Relaxed crystal structures

Y6GaSi2 (Immm), relaxed in r2SCAN:
{"group": "Immm", "cell": {"a": 9.495, "b": 9.639, "c": 10.147}, "sites": [["Y", "8l", 0, 0.1967, 0.2434], ["Y", "8m", 0.2956, 0, 0.3234], ["Y", "8n", 0.2683, 0.1781, 0], ["Ga", "2a", 0, 0, 0], ["Ga", "2c", 0.5, 0.5, 0], ["Si", "4g", 0, 0.3669, 0], ["Si", "4j", 0.5, 0, 0.1166]]}

Y3Si5 (Fdd2), relaxed in r2SCAN:
{"group": "Fdd2", "cell": {"a": 5.658, "b": 16.945, "c": 13.466}, "sites": [["Y", "8a", 0, 0, 0], ["Y", "16b", -0.0002, 0.1687, 0.5046], ["Si", "8a", 0, 0, 0.4362], ["Si", "16b", 0.0135, 0.3358, 0.5867], ["Si", "16b", 0.0224, 0.1738, 0.9117]]}

Y4Ga3Si (Pmm2), relaxed in r2SCAN:
{"group": "Pmm2", "cell": {"a": 4.006, "b": 4.317, "c": 10.792}, "sites": [["Y", "1a", 0, 0, 0], ["Y", "1b", 0, 0.5, 0.5004], ["Y", "1c", 0.5, 0, 0.2781], ["Y", "1d", 0.5, 0.5, 0.782], ["Ga", "1a", 0, 0, 0.7156], ["Ga", "1b", 0, 0.5, 0.2125], ["Ga", "1c", 0.5, 0, 0.5656], ["Si", "1d", 0.5, 0.5, 0.0667]]}

Y2GaSi (Amm2), relaxed in r2SCAN:
{"group": "Amm2", "cell": {"a": 3.945, "b": 4.298, "c": 10.751}, "sites": [["Y", "2a", 0, 0, 0], ["Y", "2b", 0.5, 0, 0.2826], ["Ga", "2a", 0, 0, 0.7148], ["Si", "2b", 0.5, 0, 0.5674]]}

Y2Ga3Si (Pmm2), relaxed in r2SCAN:
{"group": "Pmm2", "cell": {"a": 4.102, "b": 4.13, "c": 7.145}, "sites": [["Y", "1a", 0, 0, 0], ["Y", "1b", 0, 0.5, 0.4901], ["Ga", "1c", 0.5, 0, 0.3286], ["Ga", "1c", 0.5, 0, 0.664], ["Ga", "1d", 0.5, 0.5, 0.829], ["Si", "1d", 0.5, 0.5, 0.1605]]}

YGa6 (P4/nbm), relaxed in r2SCAN:
{"group": "P4/nbm", "origin": 2, "cell": {"a": 5.933, "c": 7.505}, "sites": [["Y", "2c", 0.75, 0.25, 0], ["Ga", "4g", 0.25, 0.25, 0.1616], ["Ga", "8m", 0.064, 0.936, 0.3499]]}
